Relaxed point defects in OsCa15O16 (Cmmm)

Each is one defect in a periodic cell, named by the atoms that it adds and removes. Nearby atoms may have rearranged, and its site needn't be the most stable one. Unless it was free, the lattice is the bulk crystal's, which may come from another functional.

O in place of one Ca atom (Ca29O33Os2, charge -3, atomic moments summing to 1 μB), loosely relaxed in r2SCAN:
64
Lattice="0 0 -9.5019 -6.7472 -6.6934 0 -6.7472 6.6934 0" pbc="T T T"
Ca -8.529 0.112 -9.498
Ca -4.97 0.078 -9.488
O -10.287 1.46 -9.495
O -6.79 -1.02 -9.424
Ca -6.519 -4.777 -7.723
Ca -6.653 -1.736 -7.355
O -11.798 -0.032 -7.252
O -1.666 -0.039 -7.301
Ca -3.394 -1.686 -7.18
Ca -10.178 1.69 -7.19
Ca -6.743 1.655 -7.162
Ca -6.737 5.078 -7.199
O -8.436 -3.34 -7.14
Ca -10.095 -1.638 -7.14
O -8.464 0.044 -7.093
O -4.997 0.05 -7.102
Ca -3.28 1.653 -7.142
O -8.431 3.35 -7.145
O -5.025 3.345 -7.14
O -4.947 -3.31 -6.978
Ca -5.093 -3.355 -4.766
O -10.134 -1.658 -4.757
O -6.732 -1.659 -4.814
O -3.287 -1.61 -4.759
Ca -1.613 0.042 -4.758
Ca -11.827 0.054 -4.754
O -10.109 1.634 -4.757
O -3.324 1.661 -4.752
Ca -8.455 3.341 -4.751
Ca -5.028 3.342 -4.752
O -6.727 5.032 -4.757
O -6.731 -5.052 -4.686
Ca -8.327 -3.344 -4.748
Ca -8.391 -0.025 -4.738
Ca -5.066 -0.048 -4.739
O -6.724 1.699 -4.748
O -4.927 -3.326 -2.579
O -8.473 -3.338 -2.391
Ca -10.089 -1.643 -2.368
O -8.457 0.033 -2.382
O -5.011 0.025 -2.372
Ca -3.295 1.647 -2.358
O -8.429 3.343 -2.359
O -5.031 3.336 -2.365
Ca -3.392 -1.695 -2.337
O -11.792 -0.053 -2.272
Ca -6.746 1.637 -2.336
Ca -10.192 1.687 -2.298
Ca -6.739 5.062 -2.313
O -1.672 -0.048 -2.228
Ca -6.581 -4.856 -1.965
Ca -6.598 -1.848 -1.96
O -6.727 -5.952 -0.05
O -6.489 -3.512 -0.141
Ca -8.539 -3.298 -0.005
O -10.052 -1.64 -0.001
O -3.339 -1.508 -0.007
Os -11.771 -0.255 -0.011
Os -1.675 -0.194 -0.008
O -3.228 1.583 0
O -6.775 1.899 0
Ca -8.573 3.408 -0.002
Ca -5.072 3.444 -0.002
O -6.806 4.998 -0.005

O in place of one Os atom (Ca30O33Os, charge -2), loosely relaxed in r2SCAN:
64
Lattice="0 0 -9.5019 -6.7472 -6.6934 0 -6.7472 6.6934 0" pbc="T T T"
Ca -6.607 -5.15 -7.41
Ca -10.19 1.594 -7.256
Ca -10.141 -1.662 -7.162
O -1.692 -0.045 -7.233
Ca -3.314 1.64 -7.18
O -5.055 3.327 -7.152
Ca -6.704 5.07 -7.189
O -8.403 -3.376 -7.138
O -5.023 -3.325 -7.115
Ca -6.737 -1.718 -7.114
Ca -3.328 -1.688 -7.129
O -8.412 -0.025 -7.131
O -5.048 -0.02 -7.124
Ca -6.748 1.664 -7.126
O -8.401 3.344 -7.119
O -11.771 -0.086 -6.962
O -6.744 -5.063 -4.751
Ca -8.378 -3.406 -4.752
Ca -5.055 -3.425 -4.752
O -10.072 -1.739 -4.751
O -6.722 -1.688 -4.752
O -3.346 -1.669 -4.752
Ca -11.798 -0.004 -4.751
Ca -8.454 -0.02 -4.751
Ca -5.036 -0.016 -4.752
Ca -1.63 -0.003 -4.753
O -3.345 1.636 -4.751
O -10.088 1.661 -4.752
O -6.722 1.652 -4.751
Ca -8.432 3.322 -4.752
Ca -5.038 3.349 -4.752
O -6.763 4.993 -4.751
O -11.772 -0.085 -2.541
O -8.402 -3.376 -2.365
O -5.022 -3.327 -2.389
Ca -6.735 -1.719 -2.391
Ca -3.329 -1.688 -2.377
O -8.41 -0.025 -2.372
O -5.047 -0.019 -2.38
Ca -6.747 1.665 -2.375
O -8.402 3.343 -2.385
O -5.054 3.329 -2.352
Ca -10.141 -1.66 -2.339
O -1.691 -0.045 -2.27
Ca -3.314 1.642 -2.322
Ca -6.706 5.069 -2.314
Ca -10.19 1.592 -2.248
Ca -6.608 -5.151 -2.092
O -7.617 -5.308 0
O -5.653 -5.225 0
Ca -8.424 -3.293 0
Ca -4.906 -3.278 -0.001
O -10.032 -1.801 0
O -6.716 -1.704 -0.001
O -3.365 -1.642 -0.001
Os -1.836 -0.199 0
Ca -8.493 -0.013 0
Ca -5.092 0.002 -0.001
O -3.462 1.574 0
O -6.689 1.695 0
O -9.828 1.783 -0.002
Ca -8.36 3.349 -0.002
Ca -5.027 3.417 -0.001
O -7.012 5.156 -0.001

O in place of one Os atom (Ca30O33Os, charge -4), loosely relaxed in r2SCAN:
64
Lattice="0 0 -9.5019 -6.7472 -6.6934 0 -6.7472 6.6934 0" pbc="T T T"
O -6.925 -5.162 -9.479
Ca -8.348 -3.461 -9.501
O -6.612 -1.697 -9.498
Ca -8.38 0.016 -9.479
O -3.392 1.782 -9.499
O -9.542 -1.75 -9.378
Ca -6.48 5.341 -7.88
Ca -10.157 -1.607 -7.274
Ca -6.733 -5.064 -7.178
Ca -3.278 -1.665 -7.22
O -1.706 0.023 -7.242
Ca -10.145 1.64 -7.169
Ca -3.329 1.684 -7.162
O -5.05 3.366 -7.153
O -8.386 -3.371 -7.077
O -5.065 -3.343 -7.134
Ca -6.745 -1.672 -7.145
O -8.38 0.041 -7.095
O -5.048 0.02 -7.114
Ca -6.73 1.742 -7.1
O -8.452 3.301 -7.139
O -11.766 0.104 -6.993
O -6.784 -5.005 -4.765
O -10.1 -1.664 -4.819
O -3.358 -1.658 -4.762
Ca -11.83 -0.041 -4.78
Ca -5.032 0.004 -4.751
Ca -1.633 -0.027 -4.763
O -10.087 1.714 -4.767
O -6.722 1.678 -4.757
O -3.359 1.664 -4.764
Ca -8.384 3.398 -4.766
Ca -5.065 3.452 -4.75
Ca -5.049 -3.37 -4.747
Ca -8.458 -3.323 -4.722
O -6.728 -1.662 -4.744
Ca -8.477 -0.007 -4.728
O -6.768 5.043 -4.626
O -11.795 0.141 -2.611
O -8.391 -3.377 -2.377
O -5.071 -3.342 -2.368
O -8.42 0.02 -2.357
O -5.062 0.002 -2.391
Ca -10.16 1.645 -2.357
Ca -6.739 1.705 -2.403
Ca -3.337 1.69 -2.352
O -8.452 3.285 -2.407
O -5.042 3.28 -2.416
Ca -6.732 -5.11 -2.281
Ca -6.773 -1.685 -2.343
Ca -3.301 -1.669 -2.29
O -1.743 0.026 -2.314
Ca -6.63 5.166 -2.043
Ca -10.354 -1.515 -1.945
O -11.998 -1.399 -0.281
O -7.714 5.094 -0.128
Ca -5.072 -3.489 -0.003
O -3.526 -1.681 -0.002
Ca -5 0.007 -0.004
Os -1.971 0.113 -0.025
O -10.08 1.704 -0.012
O -6.703 1.69 0.001
Ca -8.482 3.197 -0.009
Ca -4.982 3.268 -0.008

O in place of one Os atom (Ca30O33Os, charge -3, atomic moments summing to 0.9 μB), loosely relaxed in r2SCAN:
64
Lattice="0 0 -9.5019 -6.7472 -6.6934 0 -6.7472 6.6934 0" pbc="T T T"
Ca -6.574 -5.202 -7.552
Ca -10.223 1.572 -7.338
Ca -10.146 -1.66 -7.159
O -1.707 -0.04 -7.224
Ca -3.302 1.647 -7.198
Ca -6.719 5.072 -7.195
O -8.424 -3.345 -7.131
O -5.031 -3.327 -7.113
Ca -6.734 -1.729 -7.106
Ca -3.332 -1.694 -7.141
O -8.407 -0.034 -7.124
O -5.052 -0.02 -7.12
Ca -6.757 1.667 -7.136
O -8.401 3.349 -7.109
O -5.063 3.33 -7.144
O -11.776 -0.114 -6.952
O -6.75 -5.061 -4.753
Ca -8.374 -3.414 -4.752
Ca -5.062 -3.447 -4.752
O -10.077 -1.739 -4.751
O -6.725 -1.686 -4.752
O -3.349 -1.671 -4.752
Ca -11.814 0.012 -4.752
Ca -8.471 -0.012 -4.75
Ca -5.033 -0.019 -4.752
Ca -1.626 0.01 -4.753
O -6.724 1.647 -4.751
O -3.353 1.641 -4.752
O -10.097 1.655 -4.753
Ca -8.447 3.313 -4.751
Ca -5.046 3.352 -4.751
O -6.774 4.991 -4.752
O -11.777 -0.113 -2.552
O -8.424 -3.345 -2.371
O -5.031 -3.327 -2.391
Ca -6.734 -1.73 -2.398
Ca -3.333 -1.694 -2.364
O -8.407 -0.034 -2.378
O -5.052 -0.02 -2.383
Ca -6.757 1.668 -2.366
O -8.401 3.349 -2.394
O -5.063 3.33 -2.358
Ca -10.147 -1.659 -2.342
O -1.708 -0.04 -2.279
Ca -3.304 1.648 -2.306
Ca -6.721 5.072 -2.31
Ca -10.226 1.571 -2.162
Ca -6.576 -5.202 -1.952
O -5.413 -5.261 -0.003
O -7.691 -5.216 0
Ca -8.453 -3.254 0
Ca -4.928 -3.278 -0.001
O -10.058 -1.764 0
O -6.713 -1.704 -0.001
O -3.366 -1.719 -0.002
Os -1.901 -0.165 0
Ca -8.437 -0.023 0
Ca -5.065 -0.01 -0.001
O -3.517 1.615 0
O -6.652 1.692 0
O -9.661 1.752 0
Ca -8.35 3.392 -0.001
Ca -5.051 3.446 0
O -6.992 5.167 -0.001

Ca in place of one O atom (Ca31O31Os2, charge +2, atomic moments summing to 1.9 μB), loosely relaxed in r2SCAN:
64
Lattice="0 0 -9.5019 -6.7472 -6.6934 0 -6.7472 6.6934 0" pbc="T T T"
Ca -8.434 -3.339 -9.469
O -6.752 -1.741 -9.478
Ca -8.502 -0.018 -9.487
O -10.14 1.664 -9.488
O -6.781 1.724 -9.484
Ca -4.98 3.345 -9.498
Ca -5.283 0.011 -9.432
Os -11.601 0.126 -9.411
O -3.356 1.694 -9.388
Os -2.603 -0.122 -8.936
O -11.736 0.034 -7.274
Ca -6.724 -5.011 -7.15
Ca -10.112 -1.663 -7.185
O -8.448 3.418 -7.153
Ca -6.731 5.054 -7.217
O -8.422 -3.37 -7.117
O -5.085 -3.361 -7.141
Ca -6.788 -1.668 -7.087
O -8.448 0.018 -7.118
O -1.744 0.102 -7.122
Ca -10.084 1.698 -7.126
Ca -6.774 1.701 -7.093
O -5.086 3.387 -7.121
Ca -3.512 -1.721 -6.982
O -5.182 0.012 -7.02
Ca -3.469 1.734 -7.017
O -6.671 -5.026 -4.874
Ca -8.455 -3.318 -4.764
Ca -5.023 -3.305 -4.771
Ca -11.745 -0.013 -4.849
Ca -1.679 0.007 -4.83
Ca -5.036 3.35 -4.761
Ca -8.408 3.361 -4.761
O -6.686 5.055 -4.823
O -10.116 -1.655 -4.736
O -6.748 -1.691 -4.712
O -3.362 -1.664 -4.723
Ca -8.419 0.004 -4.737
Ca -5.086 0.022 -4.694
O -10.123 1.68 -4.746
O -6.755 1.704 -4.719
O -3.369 1.686 -4.714
Ca -6.608 -4.896 -2.7
O -1.565 0.017 -2.635
Ca -6.638 4.929 -2.515
O -5.006 -3.317 -2.395
Ca -6.732 -1.662 -2.357
Ca -3.302 -1.621 -2.394
O -8.424 0.005 -2.357
Ca -3.32 1.637 -2.373
Ca -10.08 1.691 -2.373
Ca -6.725 1.67 -2.362
O -5.004 3.326 -2.382
O -8.376 3.386 -2.35
O -8.337 -3.434 -2.333
Ca -10.102 -1.663 -2.313
O -5.037 0.004 -2.294
O -11.8 0.048 -2.133
Ca -0.566 0.215 -0.711
Ca -5.034 -3.367 -0.018
O -9.962 -1.821 -0.002
O -3.406 -1.792 -0.022
Ca -8.383 3.37 -0.006
O -6.257 5.161 -0.021

Ca in place of one O atom (Ca31O31Os2, charge -2), loosely relaxed in r2SCAN:
64
Lattice="0 0 -9.5019 -6.7472 -6.6934 0 -6.7472 6.6934 0" pbc="T T T"
O -3.521 -1.804 -9.486
O -6.725 -1.732 -9.484
Ca -8.463 -0.012 -9.458
Ca -5.022 0 -9.488
Os -1.953 0.128 -9.453
O -6.707 1.702 -9.495
Ca -5.072 3.488 -9.492
Ca -5.006 -3.403 -9.436
Os -11.184 0.486 -8.743
Ca -6.766 5.103 -7.278
Ca -6.696 -5.054 -7.187
Ca -10.121 -1.616 -7.176
Ca -3.366 -1.615 -7.194
O -1.751 0.038 -7.189
Ca -3.348 1.698 -7.203
O -8.403 -3.334 -7.132
Ca -6.739 -1.655 -7.119
O -5.055 0.041 -7.111
Ca -6.722 1.71 -7.14
O -8.396 3.41 -7.118
O -5.062 3.376 -7.142
O -5.056 -3.224 -7.018
O -8.321 0.033 -7.024
Ca -10.022 1.818 -6.954
O -11.887 -0.1 -6.897
O -6.809 -4.989 -4.827
Ca -8.485 -3.291 -4.81
Ca -11.823 -0.018 -4.776
Ca -1.728 0.008 -4.822
O -3.386 1.69 -4.753
Ca -8.452 3.359 -4.76
Ca -5.066 3.381 -4.787
O -6.825 5.019 -4.787
Ca -5.059 -3.3 -4.743
O -10.12 -1.666 -4.734
O -6.751 -1.659 -4.71
O -3.378 -1.642 -4.725
Ca -8.436 0.008 -4.718
Ca -5.069 0.022 -4.749
O -10.133 1.693 -4.682
O -6.743 1.702 -4.729
Ca -6.865 -4.92 -2.635
O -11.945 -0.016 -2.623
Ca -6.858 4.936 -2.503
O -5.145 -3.384 -2.359
O -8.459 -3.326 -2.435
O -8.435 -0.007 -2.364
O -5.078 0.007 -2.375
O -8.474 3.341 -2.43
O -5.112 3.387 -2.375
Ca -6.771 -1.662 -2.332
Ca -3.383 -1.659 -2.29
Ca -10.179 -1.608 -2.296
O -1.726 0.024 -2.314
Ca -10.205 1.611 -2.334
Ca -6.777 1.673 -2.338
Ca -3.384 1.684 -2.325
Ca -12.948 0.158 -0.688
O -9.895 1.801 -0.139
O -7.104 5.031 -0.079
Ca -8.418 -3.423 -0.001
O -9.923 -1.889 -0.023
O -3.464 1.742 -0.009
Ca -8.463 3.368 -0.015

Ca in place of one O atom (Ca31O31Os2, charge -4), loosely relaxed in r2SCAN:
64
Lattice="0 0 -9.5019 -6.7472 -6.6934 0 -6.7472 6.6934 0" pbc="T T T"
Ca -8.431 -3.381 -9.496
O -3.398 -1.805 -9.473
O -6.739 -1.726 -9.485
Ca -8.524 0.022 -9.468
Ca -5.186 0.042 -9.494
Os -2.599 0.109 -9.469
O -6.791 1.652 -9.495
O -3.507 1.936 -9.496
Ca -5.017 3.484 -9.498
Ca -4.985 -3.37 -9.439
Os -11.387 0.497 -8.813
Ca -6.739 5.093 -7.274
Ca -10.143 -1.623 -7.181
Ca -3.304 -1.521 -7.17
Ca -3.299 1.627 -7.201
Ca -6.712 -5.034 -7.118
O -8.404 -3.309 -7.109
Ca -6.745 -1.646 -7.11
O -8.38 0.039 -7.058
O -5.153 0.05 -7.053
Ca -6.736 1.728 -7.138
O -8.416 3.39 -7.13
O -5.044 3.361 -7.124
O -5.03 -3.175 -7.033
Ca -10.088 1.791 -7.02
O -11.841 -0.062 -6.882
O -1.555 0.018 -6.888
O -6.703 -4.909 -4.787
Ca -8.466 -3.32 -4.777
Ca -5.019 -3.256 -4.75
Ca -1.663 0.007 -4.764
Ca -5.02 3.338 -4.794
Ca -8.444 3.381 -4.779
O -6.725 4.935 -4.815
O -10.102 -1.661 -4.729
O -6.765 -1.65 -4.723
O -3.366 -1.622 -4.722
Ca -11.827 -0.026 -4.745
Ca -8.44 0.015 -4.734
Ca -5.057 0.034 -4.746
O -10.127 1.694 -4.71
O -6.762 1.699 -4.741
O -3.362 1.676 -4.745
Ca -6.739 -4.926 -2.586
O -1.44 -0.014 -2.619
O -11.936 -0.026 -2.539
O -8.469 3.327 -2.458
Ca -6.748 4.887 -2.529
O -8.418 -3.314 -2.42
O -5.077 -3.298 -2.382
O -8.458 0.003 -2.374
O -5.166 0.014 -2.434
Ca -10.216 1.646 -2.359
Ca -6.765 1.69 -2.354
O -5.031 3.323 -2.431
Ca -6.76 -1.656 -2.349
Ca -10.185 -1.624 -2.294
Ca -3.298 -1.547 -2.288
Ca -3.293 1.605 -2.284
Ca -6.759 -6.646 -0.549
O -9.985 1.797 -0.17
O -6.793 4.657 -0.181
O -9.911 -1.792 -0.006
Ca -8.443 3.35 -0.031

Ca in place of one O atom (Ca31O31Os2, charge +1, atomic moments summing to 2.8 μB), loosely relaxed in r2SCAN:
64
Lattice="0 0 -9.5019 -6.7472 -6.6934 0 -6.7472 6.6934 0" pbc="T T T"
Ca -8.444 -3.35 -9.479
O -9.989 -1.819 -9.497
O -6.759 -1.749 -9.487
Ca -8.504 0.003 -9.492
Ca -5.209 -0.027 -9.476
O -10.061 1.743 -9.491
O -6.771 1.694 -9.49
Ca -8.38 3.434 -9.489
O -3.414 -1.635 -9.443
Os -11.549 0.115 -9.374
Os -2.412 0.323 -8.761
Ca -6.7 -5.032 -7.169
Ca -10.116 -1.638 -7.183
O -11.738 0.012 -7.155
Ca -10.121 1.663 -7.171
Ca -6.669 5.014 -7.199
O -8.442 -3.362 -7.106
O -5.078 -3.347 -7.131
Ca -6.771 -1.674 -7.106
Ca -3.443 -1.727 -7.064
O -1.605 -0.142 -7.061
O -8.432 0 -7.114
O -5.136 0.01 -7.057
Ca -6.789 1.677 -7.118
O -8.436 3.37 -7.135
O -5.081 3.37 -7.122
Ca -3.532 1.815 -6.919
O -6.696 -5.013 -4.864
Ca -8.444 -3.304 -4.768
Ca -5.006 -3.308 -4.779
Ca -11.755 -0.007 -4.805
Ca -1.666 -0.022 -4.798
Ca -8.434 3.341 -4.77
O -6.694 5.021 -4.788
O -10.121 -1.67 -4.733
O -6.751 -1.69 -4.726
O -3.365 -1.664 -4.74
Ca -8.438 0.007 -4.741
Ca -5.088 -0.009 -4.715
O -10.123 1.678 -4.737
O -6.75 1.687 -4.73
O -3.367 1.676 -4.718
Ca -5.061 3.357 -4.741
Ca -6.626 -4.866 -2.691
O -1.595 0.016 -2.604
Ca -6.661 4.899 -2.518
O -8.365 -3.409 -2.355
O -5.015 -3.303 -2.39
Ca -6.746 -1.663 -2.361
O -8.432 -0.004 -2.366
Ca -3.34 1.64 -2.426
Ca -6.745 1.66 -2.354
O -5.024 3.329 -2.406
O -8.398 3.385 -2.358
Ca -10.129 -1.646 -2.308
Ca -3.314 -1.609 -2.343
O -5.067 -0.011 -2.35
Ca -10.111 1.674 -2.329
O -11.832 0.04 -2.222
Ca -0.431 0.157 -0.759
O -3.503 1.656 -0.147
Ca -4.993 -3.346 -0.005
Ca -5.02 3.35 -0.023
O -6.432 5.018 -0.003

Ca in place of one O atom (Ca31O31Os2, charge -1, atomic moments summing to 0.9 μB), loosely relaxed in r2SCAN:
64
Lattice="0 0 -9.5019 -6.7472 -6.6934 0 -6.7472 6.6934 0" pbc="T T T"
O -3.515 -1.812 -9.484
O -6.733 -1.729 -9.484
Ca -8.425 -0.02 -9.455
Ca -5.018 -0.003 -9.486
O -6.722 1.691 -9.496
Ca -5.08 3.456 -9.497
Ca -5.024 -3.383 -9.443
Os -1.955 0.13 -9.412
Os -11.181 0.486 -8.735
Ca -6.727 -5.045 -7.19
Ca -10.095 -1.641 -7.157
Ca -3.378 -1.612 -7.187
O -1.757 0.034 -7.17
Ca -3.355 1.693 -7.193
Ca -6.805 5.069 -7.24
O -8.411 -3.329 -7.133
Ca -6.735 -1.655 -7.114
O -5.06 0.038 -7.109
Ca -6.717 1.703 -7.136
O -8.407 3.403 -7.118
O -5.065 3.383 -7.142
O -5.058 -3.239 -7.03
O -11.897 -0.116 -6.961
O -8.336 0.033 -7.033
Ca -10.003 1.832 -6.943
O -6.801 -4.994 -4.843
Ca -8.486 -3.291 -4.81
Ca -5.058 -3.287 -4.753
Ca -11.825 -0.016 -4.787
Ca -1.733 0.009 -4.815
Ca -8.446 3.366 -4.751
Ca -5.062 3.369 -4.783
O -6.814 5.025 -4.785
O -10.124 -1.661 -4.748
O -6.752 -1.659 -4.712
O -3.374 -1.642 -4.721
Ca -8.428 0.007 -4.719
Ca -5.068 0.025 -4.745
O -10.135 1.695 -4.699
O -6.747 1.704 -4.73
O -3.38 1.69 -4.747
Ca -6.86 -4.892 -2.666
O -11.911 -0.002 -2.608
Ca -6.837 4.926 -2.5
O -5.142 -3.384 -2.359
O -8.459 -3.321 -2.432
O -8.44 -0.002 -2.36
O -5.072 0.007 -2.371
Ca -10.187 1.639 -2.378
O -8.47 3.343 -2.42
O -5.104 3.379 -2.377
Ca -6.766 -1.655 -2.339
Ca -10.172 -1.621 -2.317
Ca -3.377 -1.647 -2.29
O -1.694 0.031 -2.279
Ca -6.767 1.669 -2.343
Ca -3.38 1.679 -2.328
Ca -13.003 0.188 -0.71
O -9.934 1.762 -0.149
Ca -8.438 -3.405 -0.005
O -9.959 -1.856 -0.019
O -3.456 1.734 -0.004
Ca -8.466 3.37 -0.018
O -7.05 5.019 -0.042

Ca in place of one O atom (Ca31O31Os2, charge -3, atomic moments summing to 0.7 μB), loosely relaxed in r2SCAN:
64
Lattice="0 0 -9.5019 -6.7472 -6.6934 0 -6.7472 6.6934 0" pbc="T T T"
Ca -5.009 -3.364 -9.453
O -9.944 -1.775 -9.499
O -3.41 -1.82 -9.465
O -6.755 -1.722 -9.489
Ca -8.499 0.013 -9.47
Ca -5.215 0.035 -9.497
O -6.796 1.666 -9.498
O -3.502 1.929 -9.487
Ca -5.03 3.455 -9.498
Os -2.641 0.095 -9.449
Os -11.357 0.452 -8.865
Ca -10.118 -1.646 -7.167
Ca -3.323 -1.53 -7.158
Ca -3.312 1.627 -7.183
Ca -6.777 5.049 -7.224
Ca -6.722 -5.031 -7.132
O -8.409 -3.316 -7.111
O -5.034 -3.206 -7.05
Ca -6.744 -1.654 -7.109
O -8.39 0.035 -7.069
O -5.159 0.041 -7.051
Ca -6.735 1.717 -7.131
O -8.428 3.379 -7.12
O -5.046 3.362 -7.116
O -11.848 -0.083 -6.964
Ca -10.081 1.788 -7.041
O -1.553 0.013 -6.891
O -6.687 -4.918 -4.812
Ca -8.464 -3.323 -4.776
Ca -5.013 -3.249 -4.763
Ca -11.82 -0.02 -4.761
Ca -1.664 0.011 -4.759
Ca -5.015 3.329 -4.784
Ca -8.438 3.384 -4.766
O -6.709 4.947 -4.8
O -10.106 -1.656 -4.74
O -6.763 -1.657 -4.727
O -3.359 -1.623 -4.717
Ca -8.431 0.012 -4.739
Ca -5.057 0.032 -4.741
O -10.124 1.693 -4.735
O -6.762 1.701 -4.741
O -3.359 1.674 -4.737
Ca -6.712 -4.899 -2.616
O -1.403 0.006 -2.607
O -11.885 0.013 -2.51
Ca -6.718 4.902 -2.512
O -8.418 -3.315 -2.418
O -5.061 -3.294 -2.385
Ca -6.757 -1.654 -2.359
O -8.456 0.01 -2.374
O -5.163 0.015 -2.431
Ca -10.179 1.678 -2.394
Ca -6.756 1.685 -2.364
O -8.448 3.344 -2.437
O -5.031 3.33 -2.417
Ca -10.172 -1.628 -2.308
Ca -3.294 -1.537 -2.283
Ca -3.294 1.605 -2.285
Ca -0.12 0.076 -0.553
O -10.01 1.779 -0.165
O -6.775 4.707 -0.084
Ca -8.443 -3.365 0
Ca -8.434 3.359 -0.03

Ca in place of one O atom (Ca31O31Os2, charge -5, atomic moments summing to 0.5 μB), loosely relaxed in r2SCAN:
64
Lattice="0 0 -9.5019 -6.7472 -6.6934 0 -6.7472 6.6934 0" pbc="T T T"
O -3.434 -1.865 -9.478
O -6.753 -1.686 -9.478
Ca -8.537 0.006 -9.461
Ca -5.208 0.036 -9.493
Os -2.654 0.081 -9.467
O -6.8 1.655 -9.493
O -3.513 1.949 -9.494
Ca -4.996 3.504 -9.496
Ca -5.026 -3.413 -9.446
Os -11.383 0.476 -8.78
Ca -6.724 5.107 -7.284
Ca -10.14 -1.601 -7.207
Ca -3.305 -1.522 -7.189
Ca -3.295 1.625 -7.211
Ca -6.692 -5.025 -7.121
O -8.405 -3.309 -7.11
Ca -6.747 -1.648 -7.12
Ca -6.734 1.736 -7.146
O -8.408 3.396 -7.128
O -5.042 3.364 -7.122
O -5.032 -3.172 -7.026
O -8.361 0.045 -7.041
O -5.161 0.054 -7.041
Ca -10.087 1.786 -7.022
O -1.549 0.028 -6.883
O -11.834 -0.055 -6.843
O -6.697 -4.902 -4.787
Ca -8.463 -3.323 -4.785
Ca -5.015 -3.252 -4.751
Ca -1.657 0.013 -4.761
Ca -5.017 3.344 -4.799
Ca -8.44 3.388 -4.781
O -6.722 4.941 -4.808
O -10.098 -1.657 -4.732
O -6.765 -1.65 -4.723
O -3.359 -1.614 -4.727
Ca -11.824 -0.02 -4.728
Ca -8.436 0.016 -4.732
Ca -5.058 0.034 -4.746
O -10.117 1.698 -4.704
O -6.76 1.706 -4.741
O -3.364 1.674 -4.749
Ca -6.724 -4.921 -2.565
O -1.438 -0.001 -2.615
O -8.432 -3.319 -2.453
O -11.921 -0.021 -2.521
O -8.466 3.33 -2.466
Ca -6.737 4.903 -2.511
O -5.048 -3.278 -2.418
O -8.454 0.006 -2.38
O -5.184 0.017 -2.445
Ca -10.209 1.653 -2.355
O -5.028 3.319 -2.448
Ca -6.765 -1.67 -2.337
Ca -10.173 -1.635 -2.301
Ca -3.302 -1.55 -2.276
Ca -3.299 1.599 -2.28
Ca -6.767 1.699 -2.345
Ca -0.089 0.069 -0.484
O -9.983 1.782 -0.167
O -6.772 4.635 -0.228
O -9.876 -1.825 -0.055
Ca -8.41 -3.436 -0.004
Ca -8.451 3.366 -0.028

Os in place of one O atom (Ca30O31Os3, charge +2), loosely relaxed in r2SCAN:
64
Lattice="0 0 -9.5019 -6.7472 -6.6934 0 -6.7472 6.6934 0" pbc="T T T"
O -10.082 -1.694 -9.49
O -3.416 -1.694 -9.487
Ca -8.392 -0.037 -9.493
Ca -5.107 -0.038 -9.492
O -10.134 1.533 -9.45
O -6.749 1.659 -9.486
Ca -8.429 3.333 -9.467
Ca -5.065 3.329 -9.467
O -3.367 1.536 -9.449
O -6.74 4.901 -9.384
Os -11.587 -0.014 -9.317
Os -1.916 -0.012 -9.313
Ca -6.749 -5.031 -7.208
O -8.436 -3.378 -7.175
O -5.062 -3.378 -7.175
O -11.732 -0.041 -7.221
O -1.766 -0.042 -7.22
Ca -10.089 -1.715 -7.129
Ca -6.749 -1.688 -7.14
Ca -3.408 -1.715 -7.127
O -8.434 -0.021 -7.117
O -5.064 -0.022 -7.117
Ca -10.099 1.663 -7.109
Ca -6.749 1.656 -7.105
Ca -3.399 1.663 -7.107
O -8.445 3.338 -7.104
O -5.051 3.337 -7.102
Ca -6.748 4.988 -7.137
O -6.748 -5.066 -4.948
Ca -8.5 -3.285 -4.838
Ca -4.996 -3.286 -4.837
O -6.748 -1.704 -4.752
Ca -11.802 -0.005 -4.805
Ca -1.694 -0.004 -4.803
O -10.16 -1.642 -4.749
O -3.337 -1.642 -4.748
Ca -8.432 0.012 -4.743
Ca -5.065 0.013 -4.742
O -10.152 1.666 -4.73
O -6.748 1.682 -4.729
O -3.344 1.666 -4.729
Ca -8.421 3.349 -4.722
Ca -5.075 3.349 -4.722
O -6.748 5.069 -4.702
Ca -6.748 -4.642 -2.817
O -8.485 -3.272 -2.434
O -5.01 -3.274 -2.433
Ca -10.14 -1.637 -2.355
Ca -6.748 -1.596 -2.387
Ca -3.357 -1.637 -2.354
O -8.453 0.026 -2.363
O -5.044 0.026 -2.363
Ca -10.118 1.698 -2.359
Ca -6.748 1.691 -2.358
Ca -3.378 1.698 -2.359
O -8.439 3.376 -2.327
O -5.057 3.375 -2.328
Ca -6.748 5.022 -2.28
O -11.866 0.113 -2.153
O -1.631 0.112 -2.153
Os -6.753 -5.96 -0.585
Ca -8.44 -3.38 -0.039
Ca -5.057 -3.38 -0.039
O -6.75 -1.739 -0.017
